Relaxed crystal structures

Sn2NbSiS6 (R-3m), relaxed in r2SCAN+rVV10:
{"group": "R-3m", "cell": {"a": 3.454, "c": 65.235}, "sites": [["Sn", "6c", 0, 0, 0.425], ["Nb", "3a", 0, 0, 0], ["Si", "3b", 0, 0, 0.5], ["S", "6c", 0, 0, 0.1472], ["S", "6c", 0, 0, 0.2655], ["S", "6c", 0, 0, 0.3562]]}

Sn2NbSiS6 (P1), relaxed in r2SCAN+rVV10:
{"group": "P1", "cell": {"a": 6.744, "b": 7.014, "c": 10.216, "alpha": 90.56, "beta": 89.35, "gamma": 74.91}, "sites": [["Nb", "1a", 0, 0.025, 0], ["Nb", "1a", 0.0013, 0.4531, 0.0012], ["S", "1a", 0.2919, 0.1677, -0.0115], ["S", "1a", 0.7314, 0.3098, 0.9519], ["S", "1a", 0.2482, 0.6819, -0.0094], ["S", "1a", 0.7608, 0.7929, 0.9517], ["S", "1a", 0.9426, -0.0073, 0.2301], ["S", "1a", 0.9464, 0.5114, 0.2371], ["S", "1a", 0.034, -0.0051, 0.7387], ["S", "1a", 0.0568, 0.4639, 0.741], ["Si", "1a", -0.0389, 0.2451, 0.3404], ["Si", "1a", 1.0398, 0.7304, 0.6292], ["S", "1a", 0.258, 0.1738, 0.4269], ["S", "1a", 0.7566, 0.784, 0.5368], ["S", "1a", 0.7173, 0.2724, 0.4775], ["S", "1a", 0.2979, 0.702, 0.5052], ["Sn", "1a", 0.4015, 0.4382, 0.3186], ["Sn", "1a", 0.6368, 0.5347, 0.675], ["Sn", "1a", 0.4887, 0.8209, 0.1292], ["Sn", "1a", 0.3525, 0.1275, 0.6926]]}

Sn2NbSiS6 (P1), relaxed in r2SCAN+rVV10:
{"group": "P1", "cell": {"a": 5.916, "b": 6.701, "c": 23.058, "alpha": 89.44, "beta": 97.97, "gamma": 91.12}, "sites": [["Nb", "1a", 0, 0, 0], ["Nb", "1a", -0.0027, 0.5, 0.0002], ["Nb", "1a", 0.5169, 0.2399, 0.0007], ["Nb", "1a", 0.5153, 0.7598, -0.0012], ["S", "1a", 0.3744, -0.0054, 0.0679], ["S", "1a", 0.3767, 0.4993, 0.065], ["S", "1a", 0.8792, 0.2477, 0.0687], ["S", "1a", 0.8746, 0.7469, 0.0684], ["S", "1a", 0.3002, 0.0021, 0.9321], ["S", "1a", 0.3052, 0.4968, 0.9352], ["S", "1a", 0.8035, 0.2512, 0.9318], ["S", "1a", 0.8038, 0.7499, 0.9315], ["Si", "1a", 0.7595, 0.7574, 0.4007], ["S", "1a", 0.6933, 0.779, 0.3052], ["S", "1a", 0.4543, 0.7191, 0.4364], ["S", "1a", -0.0537, 0.0143, 0.4275], ["S", "1a", -0.0549, 0.492, 0.4256], ["Sn", "1a", 0.2346, 0.7682, 0.3057], ["Sn", "1a", 0.5695, 0.3457, 0.4618], ["Si", "1a", -0.0783, 0.2434, 0.6012], ["S", "1a", -0.0122, 0.2198, 0.6966], ["S", "1a", 0.2267, 0.2807, 0.5654], ["S", "1a", 0.7339, 0.987, 0.574], ["S", "1a", 0.7366, 0.509, 0.5764], ["Sn", "1a", 0.446, 0.2259, 0.6958], ["Sn", "1a", 0.1122, 0.6535, 0.5391], ["Si", "1a", 0.356, 0.7503, 0.7604], ["S", "1a", 0.2759, 0.7642, 0.6663], ["S", "1a", 0.0532, 0.7349, 0.7992], ["S", "1a", 0.5539, 0.0025, 0.7875], ["S", "1a", 0.526, 0.4784, 0.7876], ["Sn", "1a", 0.8413, 0.8141, 0.6771], ["Sn", "1a", 0.1401, 0.3642, 0.8254], ["Si", "1a", 0.3236, 0.248, 0.2416], ["S", "1a", 0.4061, 0.2364, 0.3356], ["S", "1a", 0.6252, 0.2607, 0.2024], ["S", "1a", 0.1243, 0.9958, 0.2151], ["S", "1a", 0.1533, 0.5192, 0.2138], ["Sn", "1a", -0.1616, 0.1817, 0.3231], ["Sn", "1a", 0.5398, 0.6322, 0.1749]]}

Sn2NbSiS6 (P1), relaxed in r2SCAN+rVV10:
{"group": "P1", "cell": {"a": 5.875, "b": 6.673, "c": 24.54, "alpha": 84.91, "beta": 99.22, "gamma": 90.93}, "sites": [["Nb", "1a", 0.667, 0, 0], ["Nb", "1a", 0.6656, 0.5109, -0.0004], ["Nb", "1a", 0.1601, 0.2552, -0.0002], ["Nb", "1a", 0.1574, 0.7569, -0.0004], ["S", "1a", 0.0389, -0.0147, 0.0649], ["S", "1a", 0.038, 0.4847, 0.0636], ["S", "1a", 0.5389, 0.2348, 0.0633], ["S", "1a", 0.5328, 0.733, 0.064], ["S", "1a", -0.0489, 0.0273, 0.9348], ["S", "1a", -0.0466, 0.5256, 0.9353], ["S", "1a", 0.4572, 0.2717, 0.9367], ["S", "1a", 0.4486, 0.774, 0.9355], ["Si", "1a", 0.8495, 0.3729, 0.277], ["S", "1a", 0.8971, 0.4324, 0.1932], ["S", "1a", 0.4887, 0.3709, 0.2791], ["S", "1a", 1.0171, 0.6043, 0.3217], ["S", "1a", 0.9747, 0.0856, 0.3121], ["Sn", "1a", 0.4472, 0.5156, 0.1727], ["Sn", "1a", 0.9545, 0.8564, 0.2237], ["S", "1a", 0.5198, 0.8785, 0.2059], ["Sn", "1a", 0.5324, -0.0211, 0.3189], ["Sn", "1a", -0.0167, 0.4715, 0.4289], ["S", "1a", 0.6435, 0.2062, 0.417], ["S", "1a", 0.638, 0.694, 0.4313], ["S", "1a", 0.1719, -0.064, 0.4505], ["Si", "1a", 0.8152, -0.0496, 0.4596], ["Si", "1a", 0.1947, 0.5108, 0.7228], ["S", "1a", 0.1549, 0.4522, 0.8071], ["S", "1a", 0.5538, 0.511, 0.7191], ["S", "1a", 0.0242, 0.2795, 0.6785], ["S", "1a", 0.0673, 0.7975, 0.6875], ["Sn", "1a", 0.6021, 0.36, 0.8258], ["Sn", "1a", 0.0868, 0.0276, 0.7753], ["S", "1a", 0.5201, 0.0004, 0.7935], ["Sn", "1a", 0.5092, 0.9026, 0.6795], ["Sn", "1a", 1.056, 0.4142, 0.5708], ["S", "1a", 0.3961, 0.6808, 0.5819], ["S", "1a", 0.4018, 0.1928, 0.5683], ["S", "1a", 0.8679, -0.048, 0.5487], ["Si", "1a", 0.2244, -0.0628, 0.5396]]}

Sn2SiS4 (P-1), no spin, relaxed in r2SCAN+rVV10:
{"group": "P-1", "cell": {"a": 6.549, "b": 6.832, "c": 8.585, "alpha": 92.83, "beta": 75.07, "gamma": 110.92}, "sites": [["Si", "2i", 0.0528, 0.2626, 0.7284], ["S", "2i", 0.1384, 0.3094, 0.4695], ["S", "2i", 0.6971, 0.1315, 0.8231], ["S", "2i", 0.205, 0.555, 0.8162], ["S", "2i", 0.1688, 1.0305, 0.7949], ["Sn", "2i", 0.7085, 0.2693, 0.4643], ["Sn", "2i", 0.7267, 0.7953, 0.9271]]}

Sn2NbSiS6 (P1), relaxed in r2SCAN+rVV10:
{"group": "P1", "cell": {"a": 6.773, "b": 6.755, "c": 23.633, "alpha": 86.65, "beta": 101.13, "gamma": 120.02}, "sites": [["Nb", "1a", 0.083, 0.167, 0], ["Nb", "1a", 0.5844, 0.166, 0.0002], ["Nb", "1a", 0.0715, 0.642, 0.0007], ["Nb", "1a", 0.5714, 0.6406, 0.0012], ["S", "1a", 0.29, -0.0041, 0.0641], ["S", "1a", 0.7949, -0.0021, 0.0661], ["S", "1a", 0.2951, 0.5001, 0.0682], ["S", "1a", 0.796, 0.4984, 0.0686], ["S", "1a", 0.1909, -0.028, 0.9347], ["S", "1a", 0.6936, -0.0287, 0.9363], ["S", "1a", 0.1944, 0.4787, 0.9324], ["S", "1a", 0.6932, 0.4762, 0.9328], ["Si", "1a", 1.0299, 0.2614, 0.4007], ["S", "1a", 1.0197, 0.3195, 0.3097], ["S", "1a", 0.696, 0.1021, 0.4211], ["S", "1a", 0.2152, 0.5923, 0.4432], ["S", "1a", 0.1959, 0.0749, 0.4341], ["Sn", "1a", 0.5531, 0.1235, 0.2836], ["Sn", "1a", 0.6737, 0.7238, 0.4505], ["Si", "1a", -0.0902, 0.6717, 0.6005], ["S", "1a", -0.0731, 0.6177, 0.6919], ["S", "1a", 0.2417, 0.8302, 0.5792], ["S", "1a", 0.7233, 0.339, 0.5589], ["S", "1a", 0.7416, 0.856, 0.5673], ["Sn", "1a", 0.3904, 0.8227, 0.7148], ["Sn", "1a", 0.2622, 0.2083, 0.5485], ["Si", "1a", 0.2928, 0.2971, 0.7653], ["S", "1a", 0.2672, 0.3329, 0.6729], ["S", "1a", 0.9613, 0.1328, 0.7878], ["S", "1a", 0.4843, 0.63, 0.804], ["S", "1a", 0.4468, 0.0989, 0.7992], ["Sn", "1a", 0.8177, 0.1568, 0.6558], ["Sn", "1a", 0.0124, 0.7904, 0.8235], ["Si", "1a", 0.6605, 0.6538, 0.2335], ["S", "1a", 0.6776, 0.6112, 0.3255], ["S", "1a", -0.0039, 0.8176, 0.2128], ["S", "1a", 0.4719, 0.3229, 0.1932], ["S", "1a", 0.5123, 0.8555, 0.1987], ["Sn", "1a", 0.1286, 0.7756, 0.3446], ["Sn", "1a", 0.9553, 0.1664, 0.1788]]}

Sn2NbSiS6 (P-1), relaxed in r2SCAN+rVV10:
{"group": "P-1", "cell": {"a": 6.705, "b": 6.688, "c": 47.604, "alpha": 86.72, "beta": 92.14, "gamma": 119.57}, "sites": [["Sn", "1a", 0, 0, 0], ["Sn", "1b", 0, 0, 0.5], ["Nb", "2i", 0.0156, 0.9889, 0.0762], ["Nb", "2i", 0.5123, 0.9799, 0.076], ["Nb", "2i", 0.0169, 0.4776, 0.0755], ["Nb", "2i", 0.5043, 0.4778, 0.0757], ["S", "2i", 0.1776, 0.3282, 0.0419], ["S", "2i", 0.6769, 0.3271, 0.0436], ["S", "2i", 0.177, 0.8266, 0.0432], ["S", "2i", 0.6757, 0.8254, 0.0432], ["S", "2i", 0.1814, 0.3023, 0.1086], ["S", "2i", 0.6852, 0.3063, 0.1081], ["S", "2i", 0.1789, 0.8012, 0.1078], ["S", "2i", 0.6827, 0.8003, 0.1082], ["Sn", "2i", 0.7788, 0.4417, 0.1634], ["S", "2i", 0.8019, 0.0802, 0.179], ["S", "2i", 0.2899, 0.5908, 0.1691], ["S", "2i", 0.3245, 0.123, 0.1722], ["Si", "2i", 0.4497, 0.907, 0.189], ["S", "2i", 0.3907, 0.8289, 0.2335], ["Sn", "2i", 0.289, 0.3537, 0.2138], ["Sn", "2i", 0.8237, 0.9729, 0.2455], ["S", "2i", 0.7415, 0.5329, 0.2288], ["Si", "2i", 0.6665, 0.4383, 0.273], ["S", "2i", 0.3131, 0.2683, 0.2805], ["S", "2i", 0.8158, 0.7525, 0.2941], ["S", "2i", 0.8024, 0.2339, 0.2907], ["Sn", "2i", 0.2822, 0.8807, 0.2964], ["Sn", "2i", 0.8038, 0.3388, 0.3452], ["S", "2i", 0.7769, 0.9514, 0.3624], ["S", "2i", 0.2738, 0.4678, 0.3476], ["S", "2i", 0.2997, 1.0024, 0.35], ["Si", "2i", 0.4162, 0.7839, 0.3676], ["S", "2i", 0.3379, 0.7007, 0.4114], ["Sn", "2i", 0.2614, 0.2776, 0.3996], ["Sn", "2i", 0.7885, 0.8504, 0.4233], ["S", "2i", 0.6907, 0.392, 0.4128], ["Si", "2i", 0.6534, 0.3341, 0.4584], ["S", "2i", 0.3223, 0.2926, 0.4655], ["S", "2i", 0.9429, 0.6576, 0.4698], ["S", "2i", 0.6782, 0.033, 0.4705]]}

Sn2NbSiS6 (P1), relaxed in r2SCAN+rVV10:
{"group": "P1", "cell": {"a": 5.917, "b": 6.676, "c": 24.011, "alpha": 85.95, "beta": 85.98, "gamma": 90.6}, "sites": [["Nb", "1a", 0.872, 0.172, 0], ["Nb", "1a", 0.8667, 0.6717, -0.0001], ["Nb", "1a", 0.3801, 0.4222, -0.0008], ["Nb", "1a", 0.38, 0.9251, -0.0008], ["S", "1a", 0.1913, 0.1582, 0.064], ["S", "1a", 0.1858, 0.6572, 0.0633], ["S", "1a", 0.687, 0.4036, 0.0652], ["S", "1a", 0.6875, 0.9047, 0.0651], ["S", "1a", 0.2244, 0.1893, 0.9353], ["S", "1a", 0.2214, 0.6888, 0.9355], ["S", "1a", 0.7268, 0.4375, 0.9348], ["S", "1a", 0.7271, 0.9387, 0.935], ["Sn", "1a", -0.0435, 0.5808, 0.1832], ["Sn", "1a", 0.4053, 0.096, 0.1806], ["S", "1a", 0.371, 0.4781, 0.2003], ["S", "1a", -0.0217, 0.9667, 0.1949], ["S", "1a", -0.1662, 0.5358, 0.2973], ["S", "1a", 0.448, 0.0274, 0.2872], ["Sn", "1a", 0.4063, 0.4051, 0.309], ["Sn", "1a", -0.1369, 0.9377, 0.3037], ["Si", "1a", 0.7472, 0.9823, 0.4519], ["Si", "1a", 0.0912, -0.0067, 0.5288], ["S", "1a", 0.1093, 0.9802, 0.4386], ["S", "1a", 0.7305, -0.0188, 0.5424], ["S", "1a", 0.5965, 0.2439, 0.4191], ["S", "1a", 0.2399, 0.7316, 0.5662], ["S", "1a", 0.5926, 0.7364, 0.4199], ["S", "1a", 0.2467, 0.2465, 0.5551], ["Sn", "1a", -0.0774, 0.4945, 0.4112], ["Sn", "1a", -0.0931, 0.4718, 0.5552], ["Si", "1a", -0.0176, 0.2314, 0.7039], ["Si", "1a", 0.3325, 0.2375, 0.7798], ["S", "1a", 0.3408, 0.2372, 0.6884], ["S", "1a", -0.0304, 0.2435, 0.7936], ["S", "1a", 0.8315, 0.4931, 0.6659], ["S", "1a", 0.4843, 0.9799, 0.8129], ["S", "1a", 0.8231, 0.9812, 0.676], ["S", "1a", 0.4942, 0.4907, 0.8057], ["Sn", "1a", 0.1601, 0.7557, 0.6777], ["Sn", "1a", 0.1695, 0.7254, 0.8161]]}

Sn2NbSiS6 (P21), relaxed in r2SCAN+rVV10:
{"group": "P2_1", "cell": {"a": 6.71, "b": 5.799, "c": 24.21, "beta": 89.88}, "sites": [["Nb", "2a", 0.8692, 0.0965, 0.0002], ["Nb", "2a", 0.377, 0.097, 0.0006], ["S", "2a", 0.8768, 0.4341, 0.0629], ["S", "2a", 0.375, 0.4294, 0.065], ["S", "2a", 0.8777, 0.4312, 0.9355], ["S", "2a", 0.3764, 0.4265, 0.936], ["Si", "2a", 0.1548, 0.1114, 0.5081], ["S", "2a", 0.1411, 0.488, 0.5105], ["S", "2a", 0.3632, 1.0206, 0.4474], ["S", "2a", 0.2324, 1.0003, 0.5878], ["Sn", "2a", 0.3876, 0.42, 0.4015], ["Si", "2a", 0.7211, 0.2932, 0.2711], ["S", "2a", 0.4679, 0.1503, 0.3098], ["S", "2a", 0.7396, 0.2218, 0.1865], ["S", "2a", 0.6933, 0.6609, 0.2786], ["S", "2a", -0.0079, 0.1887, 0.3103], ["Sn", "2a", 0.8364, 0.6746, 0.1739], ["Sn", "2a", 0.2293, 0.2037, 0.22], ["S", "2a", 0.1862, 0.6602, 0.2218], ["Sn", "2a", 0.0433, 0.7027, 0.3249]]}

Sn2NbSiS6 (C2), relaxed in r2SCAN+rVV10:
{"group": "C2", "cell": {"a": 6.761, "b": 11.724, "c": 23.117, "beta": 86.14}, "sites": [["Nb", "2a", 0, 0.04, 0], ["Nb", "2a", 0, 0.5317, 0], ["Nb", "4c", 0.2372, 0.2762, 0.0004], ["S", "4c", 0.7331, 0.1138, 0.0676], ["S", "4c", 0.2366, 0.1134, 0.068], ["S", "4c", 0.9835, 0.3657, 0.0676], ["S", "4c", 0.4864, 0.3654, 0.0638], ["Sn", "4c", 0.5738, 0.4143, 0.1743], ["S", "4c", 0.2063, 0.4273, 0.2107], ["S", "4c", 0.9733, 0.1716, 0.1963], ["S", "4c", 0.4831, 0.1889, 0.2006], ["Si", "4c", 0.208, 0.2539, 0.2354], ["S", "4c", 0.1576, 0.2327, 0.3281], ["Sn", "4c", 0.7287, 0.1864, 0.2841], ["Sn", "4c", 0.1047, 0.4539, 0.3422], ["S", "4c", 0.6964, 0.4083, 0.3061], ["Si", "4c", 0.637, 0.3954, 0.3983], ["S", "4c", 0.6329, 0.2209, 0.4272], ["S", "4c", 0.8717, 0.4776, 0.4362], ["S", "4c", 0.3581, 0.4576, 0.4299], ["Sn", "4c", 0.2552, 0.2372, 0.458]]}

TiSn2SiS6 (P-1), no spin, relaxed in r2SCAN+rVV10:
{"group": "P-1", "cell": {"a": 6.844, "b": 6.848, "c": 22.956, "alpha": 83.07, "beta": 92.42, "gamma": 119.92}, "sites": [["Ti", "1a", 0, 0, 0], ["Ti", "1d", 0.5, 0, 0], ["Ti", "1c", 0, 0.5, 0], ["Ti", "1e", 0.5, 0.5, 0], ["S", "2i", 0.1601, 0.3049, 0.0615], ["S", "2i", 0.6623, 0.3059, 0.0614], ["S", "2i", 0.1623, 0.8057, 0.0626], ["S", "2i", 0.6619, 0.8067, 0.0613], ["Sn", "2i", 0.2565, 0.9155, 0.1813], ["S", "2i", 0.2775, 0.5549, 0.2086], ["S", "2i", 0.7709, 0.0765, 0.1895], ["S", "2i", 0.8087, 0.6007, 0.1982], ["Si", "2i", 0.9274, 0.3769, 0.2306], ["S", "2i", 0.8744, 0.273, 0.324], ["Sn", "2i", 0.7717, 0.8254, 0.284], ["Sn", "2i", 0.3039, 0.4151, 0.344], ["S", "2i", 0.2167, 0.9825, 0.3065], ["Si", "2i", 0.1555, 0.8603, 0.3991], ["S", "2i", 0.8082, 0.6884, 0.4203], ["S", "2i", 0.2999, 0.161, 0.4427], ["S", "2i", 0.3056, 0.6674, 0.4317], ["Sn", "2i", 0.7442, 0.2879, 0.4514]]}

TiSn2SiS6 (P1), no spin, relaxed in r2SCAN+rVV10:
{"group": "P1", "cell": {"a": 6.745, "b": 6.956, "c": 10.272, "alpha": 89.97, "beta": 87.52, "gamma": 74.11}, "sites": [["Ti", "1a", 0, 0.025, 0], ["Ti", "1a", 0.0071, 0.518, 0.0133], ["S", "1a", 0.2851, 0.2033, -0.002], ["S", "1a", 0.7644, 0.3442, 1.0046], ["S", "1a", 0.2764, 0.7162, -0.0025], ["S", "1a", 0.763, 0.8348, 0.9743], ["S", "1a", 1.0168, 0.0101, 0.2374], ["S", "1a", 0.9851, 0.5457, 0.2462], ["S", "1a", 0.0313, 0.0365, 0.7542], ["S", "1a", 0.0784, 0.4995, 0.766], ["Si", "1a", -0.0022, 0.2753, 0.3477], ["Si", "1a", 1.0588, 0.7619, 0.6478], ["S", "1a", 0.2772, 0.2187, 0.4469], ["S", "1a", 0.7829, 0.8005, 0.5548], ["S", "1a", 0.7389, 0.2902, 0.4749], ["S", "1a", 0.3278, 0.7343, 0.5296], ["Sn", "1a", 0.4091, 0.4845, 0.3316], ["Sn", "1a", 0.6695, 0.5315, 0.6806], ["Sn", "1a", 0.44, 0.8964, 0.164], ["Sn", "1a", 0.371, 0.1508, 0.7351]]}

Sn2NbSiS6 (P-1), relaxed in r2SCAN+rVV10:
{"group": "P-1", "cell": {"a": 6.672, "b": 6.917, "c": 21.871, "alpha": 88.19, "beta": 81.75, "gamma": 77.39}, "sites": [["Sn", "2i", 0.0718, 0.1223, 0.3923], ["Sn", "2i", 0.2086, 0.3211, 0.2181], ["Sn", "2i", 0.2874, 0.4108, 0.5022], ["Sn", "2i", 0.2961, 0.1851, 0.7193], ["Nb", "2i", 0.0318, 0.1474, 0.0642], ["Nb", "2i", 0.0416, 0.5847, 0.0533], ["Si", "2i", 0.169, 0.8153, 0.1681], ["Si", "2i", 0.4154, 0.7245, 0.6561], ["S", "2i", 0.0392, 0.75, 0.4951], ["S", "2i", 0.1123, 0.7973, 0.264], ["S", "2i", 0.1176, 0.1147, 0.8702], ["S", "2i", 0.1253, 0.5995, 0.8661], ["S", "2i", 0.1866, 0.5634, 0.645], ["S", "2i", 0.2317, 0.8285, -0.0016], ["S", "2i", 0.2695, 0.3, 0.9963], ["S", "2i", 0.2895, 0.4393, 0.3797], ["S", "2i", 0.3337, 0.035, 0.1313], ["S", "2i", 0.3404, 0.5438, 0.1253], ["S", "2i", 0.3284, 0.0065, 0.6131], ["S", "2i", 0.407, 0.7869, 0.7518]]}
